Relaxed structures from a DFT study of acetone adsorbed on bare Si(100), with buckled dimers (p(2×2))

They can include metastable forms and reference structures, such as a clean host or a free molecule. Learned potentials proposed many of the starting structures, and made any amorphous part.

A slab (C3H22OSi56), relaxed in r2SCAN+rVV10 with the first 32 atoms held:
82
Lattice="10.8715 0 0 0 10.8715 0 0 0 30" pbc="T T F"
H 0.814 0.797 5.007
H 6.227 0.815 5
H 1.92 1.904 5.007
H 7.338 1.927 5
H 3.515 3.532 5.007
H 8.969 3.509 5
H 4.622 4.638 5.007
H 10.08 4.62 5
H 6.25 6.233 5.007
H 0.791 6.251 5
H 7.356 7.339 5.007
H 1.903 7.362 5
H 3.533 8.945 5
H 8.951 8.968 5.007
H 4.644 10.056 5
H 10.057 10.074 5.007
Si 0 0 5.929
Si 5.436 0 5.929
Si 2.718 2.718 5.929
Si 8.154 2.718 5.929
Si 0 5.436 5.929
Si 5.436 5.436 5.929
Si 2.718 8.154 5.929
Si 8.154 8.154 5.929
Si 4.077 1.359 7.287
Si 9.513 1.359 7.287
Si 1.359 4.077 7.287
Si 6.795 4.077 7.287
Si 4.077 6.795 7.287
Si 9.513 6.795 7.287
Si 1.359 9.513 7.287
Si 6.795 9.513 7.287
Si 8.141 0.013 8.649
Si 5.488 2.666 8.637
Si 10.832 2.751 8.644
Si 2.705 5.449 8.64
Si 8.163 5.428 8.645
Si 0.033 8.121 8.643
Si 5.404 8.194 8.644
Si 2.725 10.862 8.646
Si 1.327 1.362 9.924
Si 4.103 4.051 9.879
Si 6.792 6.826 9.924
Si 9.526 9.499 9.92
Si 6.813 1.341 10.11
Si 9.486 4.084 10.082
Si 1.369 6.785 10.082
Si 4.07 9.54 10.082
Si 2.728 2.72 11.21
Si 5.435 5.426 11.21
Si 10.832 0.018 11.266
Si 8.135 8.193 11.266
Si 5.426 -0.001 11.516
Si 8.154 2.727 11.516
Si 10.869 5.426 11.468
Si 2.728 8.157 11.469
Si 1.371 3.949 12.719
Si 4.205 6.782 12.72
Si 9.471 6.86 12.745
Si 1.292 9.554 12.745
Si 9.619 1.35 12.792
Si 4.086 1.531 12.759
Si 6.623 4.068 12.76
Si 6.803 9.405 12.793
Si 2.013 0.773 13.475
Si 3.417 4.737 13.483
Si 7.381 6.14 13.479
Si 10.25 8.774 13.879
Si 8.605 10.419 13.929
Si 0.438 2.33 14.158
Si 4.988 3.165 14.237
Si 5.823 7.715 14.16
O 10.136 8.884 15.544
C 9.108 9.917 15.81
H 10.623 0.575 16.079
H 7.57 8.411 16.083
C 9.763 0.155 16.6
C 7.997 9.268 16.603
H 9.056 0.965 16.792
H 7.193 9.98 16.799
H 8.397 8.919 17.561
H 10.109 10.628 17.559

A slab (C3H22OSi56), relaxed in r2SCAN+rVV10 with the first 32 atoms held:
82
Lattice="10.8715 0 0 0 10.8715 0 0 0 30" pbc="T T F"
H 0.814 0.797 5.007
H 6.227 0.815 5
H 1.92 1.904 5.007
H 7.338 1.927 5
H 3.515 3.532 5.007
H 8.969 3.509 5
H 4.622 4.638 5.007
H 10.08 4.62 5
H 6.25 6.233 5.007
H 0.791 6.251 5
H 7.356 7.339 5.007
H 1.903 7.362 5
H 3.533 8.945 5
H 8.951 8.968 5.007
H 4.644 10.056 5
H 10.057 10.074 5.007
Si 0 0 5.929
Si 5.436 0 5.929
Si 2.718 2.718 5.929
Si 8.154 2.718 5.929
Si 0 5.436 5.929
Si 5.436 5.436 5.929
Si 2.718 8.154 5.929
Si 8.154 8.154 5.929
Si 4.077 1.359 7.287
Si 9.513 1.359 7.287
Si 1.359 4.077 7.287
Si 6.795 4.077 7.287
Si 4.077 6.795 7.287
Si 9.513 6.795 7.287
Si 1.359 9.513 7.287
Si 6.795 9.513 7.287
Si 8.142 0.013 8.642
Si 5.481 2.67 8.639
Si 10.827 2.764 8.646
Si 2.709 5.444 8.645
Si 8.168 5.427 8.644
Si 0.046 8.106 8.64
Si 5.392 8.199 8.645
Si 2.727 10.862 8.646
Si 1.347 1.389 9.909
Si 4.103 4.052 9.899
Si 6.777 6.814 9.903
Si 9.536 9.494 9.893
Si 6.813 1.339 10.097
Si 9.489 4.098 10.103
Si 1.377 6.771 10.097
Si 4.056 9.536 10.101
Si 0.001 0 11.217
Si 2.719 2.728 11.236
Si 5.442 5.432 11.217
Si 8.154 8.166 11.224
Si 5.428 0.014 11.509
Si 8.136 2.728 11.506
Si 0.001 5.433 11.512
Si 2.722 8.142 11.501
Si 9.64 1.35 12.74
Si 4.218 6.741 12.717
Si 1.214 9.509 12.743
Si 4.092 1.537 12.776
Si 1.392 3.936 12.751
Si 6.619 4.07 12.775
Si 9.504 6.95 12.754
Si 6.774 9.363 12.761
Si 2.043 0.691 13.462
Si 7.437 6.131 13.474
Si 8.828 10.173 13.492
Si 3.302 4.849 13.803
Si 0.453 2.247 14.152
Si 5.853 7.69 14.177
Si 10.422 8.614 14.206
Si 4.984 3.173 14.28
H 0.352 5.665 14.922
O 2.994 5.598 15.422
C 0.67 5.402 15.937
H 0.665 4.299 15.961
C 2.032 5.902 16.171
H 10.831 5.805 16.653
H 1.751 7.729 17.14
C 2.318 6.805 17.304
H 3.379 7.025 17.38
H 1.933 6.374 18.232
